Relaxed structures from a DFT study of SiHMe3 adsorbed on amorphous Si3N4 with 4.3 NH2 and 4.3 NH per nm²

They can include metastable forms and reference structures, such as a clean host or a free molecule. Learned potentials proposed many of the starting structures, and made any amorphous part.

A slab (C3H38N46Si32), relaxed in r2SCAN+rVV10 with the first 39 atoms held:
119
Lattice="10.7284 0 0 0.5929 10.8538 0 0 0 30" pbc="T T F"
H 2.188 4.547 5
H 5.754 2.33 5.18
H 10.494 4.261 5.169
H 3.997 7.335 5.398
H 6.981 8.052 5.417
H 3.483 2.948 5.589
H 6.258 10.457 5.727
H 5.228 4.859 5.786
Si 1.007 4.577 5.898
H 1.956 8.568 6.009
H 10.335 1.802 6.179
N 3.734 6.919 6.282
Si 5.192 1.868 6.478
N 3.711 2.662 6.536
N 8.811 6.255 6.483
H 2.967 10.382 6.474
N 5.474 0.144 6.553
H 8.732 0.884 6.606
H 11.187 8.916 6.608
N 0.959 6.191 6.706
Si 7.428 7.49 6.714
N 8.138 0.096 6.828
Si 4.791 5.75 6.882
Si 2.231 7.385 6.867
N 10.335 8.554 7.019
N 1.193 3.546 7.276
Si 10.277 6.88 7.401
N 3.258 10.443 7.433
Si 10.619 2.415 7.501
N 6.178 6.616 7.522
Si 6.697 0.455 7.707
N 6.376 2.136 7.84
Si 2.889 3.427 7.774
Si 9.291 9.658 7.783
Si 8.696 4.95 7.914
N 7.897 8.588 7.904
N 9.094 3.269 7.985
N 3.942 4.813 8.137
N 2.371 7.853 8.543
Si 2.26 0.795 8.615
N 0.538 1.138 8.561
Si 3.484 9.26 8.628
Si 7.496 3.029 8.838
N 9.803 5.959 8.787
N 7.274 4.741 8.892
N 3.078 2.259 8.995
N 4.979 8.626 8.997
Si 6.638 8.918 9.037
Si 6.422 6.199 9.215
N 7.1 10.531 9.344
N 9.641 10.523 9.315
Si 3.916 5.098 9.823
N 3.423 10.558 9.807
Si 10.521 0.27 9.897
Si 1.962 7.069 10.098
N 7.03 7.592 10.099
N 5.011 6.284 10.247
N 2.29 5.348 10.263
N 7.787 2.459 10.458
Si 10.043 5.742 10.45
Si 8.421 10.34 10.511
Si 3.652 2.448 10.62
N 4.63 3.793 10.595
Si 4.702 7.945 10.612
N 0.961 9.683 10.607
N 10.532 4.113 10.833
N 11.11 7.058 10.757
N 3.033 7.996 11.137
N 4.739 1.268 11.241
N 10.476 1.355 11.27
Si 9.433 2.775 11.275
Si 4.376 10.707 11.259
Si 1.471 4.264 11.396
Si 10.635 8.577 11.421
N 8.957 8.862 11.372
Si 6.447 1.777 11.543
H 5.074 4.021 11.479
N 8.734 6.027 11.515
Si 7.918 7.507 11.539
N 2.221 2.693 11.575
N 5.255 9.276 11.591
Si 2.142 9.37 11.83
N 7.38 0.39 11.9
Si 1.265 1.403 12.223
H 8.571 5.318 12.221
N 2.939 10.833 12.315
H 5.794 9.138 12.438
H 7.843 10.673 12.724
N 6.185 2.87 12.831
N 9 3.201 12.907
N 1.629 4.985 12.949
N 0.86 8.816 12.873
N 7.021 7.627 13.024
H 1.36 5.951 13.059
H 6.913 3.465 13.195
H 6.3 6.931 13.175
H 8.569 2.438 13.419
H 5.379 2.768 13.425
H 9.844 3.447 13.416
H 0.964 8.155 13.628
N 0.789 1.85 13.827
H 1.378 4.429 13.754
H 3.757 7.773 13.827
H 7.603 7.663 13.851
H 10.742 1.309 14.191
H 4.901 10.766 14.197
H 1.55 1.774 14.491
C 3.933 7.585 14.891
H 6.258 9.856 14.885
H 4.841 6.985 14.974
H 1.997 10.18 15.056
C 5.313 10.352 15.121
H 3.109 6.966 15.255
H 4.937 0.329 15.797
Si 4.084 9.164 15.887
C 2.409 9.981 16.049
H 1.885 0.072 16.592
H 1.706 9.342 16.587
H 4.57 8.797 17.251

A slab (C3H38N46Si32), relaxed in r2SCAN+rVV10 with the first 39 atoms held:
119
Lattice="10.7284 0 0 0.5929 10.8538 0 0 0 30" pbc="T T F"
H 2.188 4.547 5
H 5.754 2.33 5.18
H 10.494 4.261 5.169
H 3.997 7.335 5.398
H 6.981 8.052 5.417
H 3.483 2.948 5.589
H 6.258 10.457 5.727
H 5.228 4.859 5.786
Si 1.007 4.577 5.898
H 1.956 8.568 6.009
H 10.335 1.802 6.179
N 3.734 6.919 6.282
Si 5.192 1.868 6.478
N 3.711 2.662 6.536
N 8.811 6.255 6.483
H 2.967 10.382 6.474
N 5.474 0.144 6.553
H 8.732 0.884 6.606
H 11.187 8.916 6.608
N 0.959 6.191 6.706
Si 7.428 7.49 6.714
N 8.138 0.096 6.828
Si 4.791 5.75 6.882
Si 2.231 7.385 6.867
N 10.335 8.554 7.019
N 1.193 3.546 7.276
Si 10.277 6.88 7.401
N 3.258 10.443 7.433
Si 10.619 2.415 7.501
N 6.178 6.616 7.522
Si 6.697 0.455 7.707
N 6.376 2.136 7.84
Si 2.889 3.427 7.774
Si 9.291 9.658 7.783
Si 8.696 4.95 7.914
N 7.897 8.588 7.904
N 9.094 3.269 7.985
N 3.942 4.813 8.137
N 2.371 7.853 8.543
Si 2.265 0.796 8.617
N 0.543 1.14 8.562
Si 3.485 9.261 8.63
Si 7.495 3.03 8.838
N 9.799 5.965 8.786
N 7.274 4.742 8.893
N 3.077 2.266 9.003
N 4.979 8.625 9
Si 6.637 8.918 9.039
Si 6.423 6.201 9.216
N 7.103 10.531 9.341
N 9.649 10.527 9.309
Si 3.917 5.097 9.822
N 3.428 10.559 9.808
Si 10.528 0.27 9.896
Si 1.966 7.069 10.102
N 7.03 7.592 10.104
N 5.01 6.283 10.244
N 2.293 5.344 10.272
Si 10.035 5.743 10.445
N 7.782 2.458 10.457
Si 8.429 10.339 10.502
Si 3.654 2.45 10.628
N 4.637 3.795 10.608
Si 4.704 7.943 10.619
N 0.97 9.683 10.605
N 10.522 4.106 10.804
N 11.112 7.051 10.76
N 3.034 7.995 11.142
N 4.739 1.266 11.238
N 10.481 1.358 11.27
Si 9.427 2.774 11.27
Si 4.376 10.704 11.265
Si 1.45 4.26 11.384
Si 10.642 8.578 11.414
N 8.97 8.864 11.352
Si 6.448 1.765 11.544
H 5.049 4.068 11.492
N 8.729 6.026 11.514
Si 7.93 7.517 11.539
N 2.227 2.705 11.595
N 5.255 9.276 11.596
Si 2.145 9.37 11.84
N 7.385 0.38 11.889
Si 1.266 1.401 12.23
H 8.585 5.32 12.229
N 2.941 10.837 12.317
H 5.804 9.129 12.436
H 7.877 10.677 12.725
N 6.211 2.773 12.906
N 8.994 3.227 12.892
N 0.854 8.821 12.872
N 1.511 4.988 12.95
H 1.045 5.884 13.022
N 7.079 7.688 13.043
H 6.813 3.55 13.125
H 5.287 2.853 13.298
H 6.467 6.918 13.294
H 8.475 2.523 13.406
H 9.838 3.416 13.424
H 5.215 5.463 13.469
H 0.957 8.17 13.635
H 1.222 4.384 13.71
N 0.774 1.833 13.835
H 7.698 7.869 13.823
H 2.785 6.937 14.098
H 10.711 1.292 14.165
H 3.249 3.603 14.419
H 1.522 1.722 14.511
H 4.085 7.978 14.684
Si 4.668 5.58 14.858
C 3.531 7.058 14.884
C 3.822 3.963 15.276
H 4.552 3.2 15.558
H 3.024 7.168 15.846
H 6.881 5.079 15.89
H 6.582 6.822 15.874
C 6.114 5.846 16.023
H 3.132 4.086 16.115
H 5.779 5.802 17.062

A slab (C3H38N46Si32), relaxed in r2SCAN+rVV10 with the first 39 atoms held:
119
Lattice="10.7284 0 0 0.5929 10.8538 0 0 0 30" pbc="T T F"
H 2.188 4.547 5
H 5.754 2.33 5.18
H 10.494 4.261 5.169
H 3.997 7.335 5.398
H 6.981 8.052 5.417
H 3.483 2.948 5.589
H 6.258 10.457 5.727
H 5.228 4.859 5.786
Si 1.007 4.577 5.898
H 1.956 8.568 6.009
H 10.335 1.802 6.179
N 3.734 6.919 6.282
Si 5.192 1.868 6.478
N 3.711 2.662 6.536
N 8.811 6.255 6.483
H 2.967 10.382 6.474
N 5.474 0.144 6.553
H 8.732 0.884 6.606
H 11.187 8.916 6.608
N 0.959 6.191 6.706
Si 7.428 7.49 6.714
N 8.138 0.096 6.828
Si 4.791 5.75 6.882
Si 2.231 7.385 6.867
N 10.335 8.554 7.019
N 1.193 3.546 7.276
Si 10.277 6.88 7.401
N 3.258 10.443 7.433
Si 10.619 2.415 7.501
N 6.178 6.616 7.522
Si 6.697 0.455 7.707
N 6.376 2.136 7.84
Si 2.889 3.427 7.774
Si 9.291 9.658 7.783
Si 8.696 4.95 7.914
N 7.897 8.588 7.904
N 9.094 3.269 7.985
N 3.942 4.813 8.137
N 2.371 7.853 8.543
Si 2.263 0.795 8.617
N 0.541 1.139 8.562
Si 3.485 9.261 8.63
Si 7.495 3.03 8.837
N 9.801 5.962 8.786
N 7.274 4.741 8.892
N 3.076 2.265 9.002
N 4.979 8.626 9.001
Si 6.637 8.917 9.039
Si 6.423 6.2 9.216
N 7.102 10.531 9.342
N 9.647 10.523 9.312
Si 3.917 5.098 9.822
N 3.426 10.559 9.808
Si 10.526 0.269 9.897
Si 1.965 7.07 10.102
N 7.033 7.591 10.101
N 5.011 6.283 10.245
N 2.293 5.346 10.27
Si 10.037 5.742 10.446
N 7.784 2.459 10.456
Si 8.426 10.336 10.505
Si 3.653 2.449 10.627
N 4.636 3.795 10.606
Si 4.702 7.943 10.619
N 0.967 9.683 10.608
N 10.526 4.107 10.813
N 11.11 7.054 10.758
N 3.033 7.995 11.143
N 4.738 1.267 11.238
N 10.48 1.358 11.269
Si 9.428 2.775 11.272
Si 4.376 10.705 11.265
Si 1.456 4.262 11.387
Si 10.639 8.577 11.417
N 8.965 8.862 11.361
Si 6.449 1.766 11.541
H 5.048 4.065 11.491
N 8.73 6.024 11.513
Si 7.925 7.511 11.54
N 2.226 2.704 11.595
N 5.256 9.276 11.593
Si 2.144 9.369 11.84
N 7.383 0.382 11.89
Si 1.266 1.401 12.23
H 8.588 5.319 12.23
N 2.941 10.835 12.317
H 5.79 9.127 12.444
H 7.872 10.678 12.725
N 6.213 2.784 12.895
N 8.993 3.225 12.894
N 1.545 5.003 12.946
N 0.855 8.818 12.874
H 1.148 5.933 12.996
N 7.054 7.662 13.036
H 6.818 3.559 13.113
H 5.293 2.855 13.298
H 6.412 6.907 13.255
H 8.47 2.522 13.404
H 9.838 3.407 13.428
H 4.946 5.516 13.389
H 0.959 8.166 13.637
H 1.214 4.436 13.717
N 0.769 1.833 13.833
H 7.661 7.805 13.834
H 10.711 1.285 14.163
H 3.236 3.436 14.319
H 1.517 1.735 14.51
H 2.503 6.762 14.706
Si 4.579 5.45 14.838
H 3.894 7.83 14.908
C 3.793 3.784 15.191
C 3.45 6.885 15.231
H 4.545 3.036 15.454
H 6.919 4.889 15.5
C 6.162 5.603 15.836
H 6.591 6.605 15.773
H 3.094 3.857 16.029
H 3.25 6.953 16.303
H 5.964 5.4 16.892

A slab (C3H38N46Si32), relaxed in r2SCAN+rVV10 with the first 39 atoms held:
119
Lattice="10.7284 0 0 0.5929 10.8538 0 0 0 30" pbc="T T F"
H 2.188 4.547 5
H 5.754 2.33 5.18
H 10.494 4.261 5.169
H 3.997 7.335 5.398
H 6.981 8.052 5.417
H 3.483 2.948 5.589
H 6.258 10.457 5.727
H 5.228 4.859 5.786
Si 1.007 4.577 5.898
H 1.956 8.568 6.009
H 10.335 1.802 6.179
N 3.734 6.919 6.282
Si 5.192 1.868 6.478
N 3.711 2.662 6.536
N 8.811 6.255 6.483
H 2.967 10.382 6.474
N 5.474 0.144 6.553
H 8.732 0.884 6.606
H 11.187 8.916 6.608
N 0.959 6.191 6.706
Si 7.428 7.49 6.714
N 8.138 0.096 6.828
Si 4.791 5.75 6.882
Si 2.231 7.385 6.867
N 10.335 8.554 7.019
N 1.193 3.546 7.276
Si 10.277 6.88 7.401
N 3.258 10.443 7.433
Si 10.619 2.415 7.501
N 6.178 6.616 7.522
Si 6.697 0.455 7.707
N 6.376 2.136 7.84
Si 2.889 3.427 7.774
Si 9.291 9.658 7.783
Si 8.696 4.95 7.914
N 7.897 8.588 7.904
N 9.094 3.269 7.985
N 3.942 4.813 8.137
N 2.371 7.853 8.543
Si 2.26 0.795 8.615
N 0.537 1.134 8.558
Si 3.486 9.26 8.628
Si 7.497 3.03 8.835
N 9.803 5.96 8.787
N 7.273 4.74 8.89
N 3.072 2.261 9
N 4.98 8.626 8.999
Si 6.639 8.917 9.04
Si 6.424 6.199 9.215
N 7.1 10.531 9.344
N 9.643 10.515 9.316
Si 3.915 5.099 9.823
N 3.425 10.559 9.807
Si 10.522 0.266 9.894
Si 1.961 7.07 10.101
N 7.039 7.588 10.096
N 5.012 6.284 10.247
N 2.289 5.348 10.267
Si 10.041 5.743 10.45
N 7.791 2.46 10.452
Si 8.422 10.339 10.513
Si 3.649 2.449 10.626
N 4.625 3.794 10.597
Si 4.699 7.944 10.614
N 0.963 9.684 10.613
N 10.534 4.114 10.83
N 11.107 7.059 10.761
N 3.033 7.995 11.141
N 4.74 1.271 11.245
N 10.477 1.356 11.261
Si 9.435 2.776 11.269
Si 4.38 10.706 11.259
Si 1.47 4.264 11.401
Si 10.634 8.579 11.427
N 8.955 8.865 11.382
Si 6.452 1.782 11.536
H 5.081 4.021 11.475
N 8.728 6.021 11.511
Si 7.919 7.505 11.542
N 2.221 2.693 11.59
N 5.263 9.277 11.585
Si 2.145 9.367 11.837
N 7.384 0.395 11.899
Si 1.261 1.394 12.223
H 8.592 5.324 12.235
N 2.946 10.832 12.316
H 5.764 9.11 12.451
H 7.839 10.679 12.721
N 6.205 2.893 12.81
N 9.008 3.204 12.903
N 0.86 8.818 12.879
N 1.617 4.977 12.959
N 7.025 7.621 13.029
H 1.3 5.928 13.083
H 6.942 3.489 13.151
H 6.396 6.857 13.245
H 8.57 2.444 13.413
H 5.414 2.801 13.425
H 9.857 3.435 13.411
H 0.963 8.16 13.637
N 0.74 1.798 13.824
H 1.402 4.401 13.759
H 7.6 7.804 13.841
H 5.19 0.012 13.949
H 10.666 1.253 14.119
H 3.497 2.518 14.38
H 1.462 1.681 14.523
C 5.526 0.039 14.99
H 6.438 0.639 15.03
H 2.919 10.363 14.975
H 6.361 9.871 15.292
C 3.765 2.499 15.442
H 4.624 3.162 15.58
Si 4.166 0.769 16.047
H 2.934 2.942 15.997
C 3.259 10.509 16.004
H 3.501 9.529 16.422
H 1.836 0.063 16.586
H 4.647 0.88 17.455

A slab (C3H38N46Si32), relaxed in r2SCAN+rVV10 with the first 39 atoms held:
119
Lattice="10.7284 0 0 0.5929 10.8538 0 0 0 30" pbc="T T F"
H 2.188 4.547 5
H 5.754 2.33 5.18
H 10.494 4.261 5.169
H 3.997 7.335 5.398
H 6.981 8.052 5.417
H 3.483 2.948 5.589
H 6.258 10.457 5.727
H 5.228 4.859 5.786
Si 1.007 4.577 5.898
H 1.956 8.568 6.009
H 10.335 1.802 6.179
N 3.734 6.919 6.282
Si 5.192 1.868 6.478
N 3.711 2.662 6.536
N 8.811 6.255 6.483
H 2.967 10.382 6.474
N 5.474 0.144 6.553
H 8.732 0.884 6.606
H 11.187 8.916 6.608
N 0.959 6.191 6.706
Si 7.428 7.49 6.714
N 8.138 0.096 6.828
Si 4.791 5.75 6.882
Si 2.231 7.385 6.867
N 10.335 8.554 7.019
N 1.193 3.546 7.276
Si 10.277 6.88 7.401
N 3.258 10.443 7.433
Si 10.619 2.415 7.501
N 6.178 6.616 7.522
Si 6.697 0.455 7.707
N 6.376 2.136 7.84
Si 2.889 3.427 7.774
Si 9.291 9.658 7.783
Si 8.696 4.95 7.914
N 7.897 8.588 7.904
N 9.094 3.269 7.985
N 3.942 4.813 8.137
N 2.371 7.853 8.543
Si 2.223 0.797 8.615
N 0.51 1.112 8.609
Si 3.466 9.268 8.634
Si 7.501 3.03 8.831
N 9.801 5.967 8.785
N 7.271 4.739 8.885
N 3.06 2.258 8.994
N 4.979 8.678 8.994
Si 6.641 8.924 9.028
Si 6.407 6.189 9.204
N 7.141 10.535 9.329
N 9.733 10.404 9.375
Si 3.9 5.118 9.816
N 3.329 10.552 9.824
Si 10.565 0.198 10.053
Si 1.953 7.103 10.107
N 6.992 7.583 10.078
N 4.993 6.3 10.225
N 2.282 5.38 10.268
N 7.812 2.461 10.444
Si 10.03 5.758 10.444
Si 8.428 10.317 10.512
Si 3.663 2.481 10.601
N 4.647 3.818 10.566
Si 4.714 7.963 10.595
N 10.531 4.139 10.829
N 11.098 7.082 10.757
N 3.044 8.027 11.087
N 4.761 1.286 11.173
N 0.858 9.689 11.178
Si 4.37 10.746 11.237
N 10.526 1.406 11.306
Si 9.452 2.796 11.27
Si 1.464 4.313 11.406
N 8.827 8.848 11.367
Si 6.466 1.783 11.514
H 5.091 4.038 11.453
N 8.705 6.03 11.496
Si 7.829 7.481 11.543
N 2.264 2.775 11.594
Si 10.474 8.454 11.6
N 5.25 9.311 11.576
N 7.41 0.409 11.889
Si 2.315 9.33 12.056
Si 1.321 1.474 12.246
H 8.575 5.329 12.217
N 2.405 0.079 12.325
H 5.634 9.134 12.498
H 7.822 10.676 12.692
N 6.185 2.88 12.799
N 9.005 3.215 12.904
N 1.516 5.058 12.97
N 6.905 7.515 13.012
H 10.501 8.086 13.035
H 0.919 5.866 13.1
H 6.925 3.445 13.187
H 6.303 6.72 13.192
H 8.6 2.436 13.414
H 5.382 2.762 13.394
H 9.844 3.486 13.409
H 2.332 7.568 13.513
N 2.201 8.571 13.587
H 1.376 4.407 13.733
N 0.866 1.97 13.844
H 7.46 7.69 13.841
H 10.565 10.454 14.074
H 0.086 1.481 14.258
H 1.635 1.939 14.503
H 2.732 0.087 15.14
Si 1.674 9.113 15.144
C 10.738 9.996 15.052
H 9.926 9.279 15.202
H 0.711 6.92 15.777
H 10.643 10.766 15.823
C 2.97 10.236 15.895
C 1.469 7.584 16.201
H 3.832 9.646 16.215
H 2.404 7.022 16.273
H 2.601 10.793 16.76
H 1.156 7.839 17.216
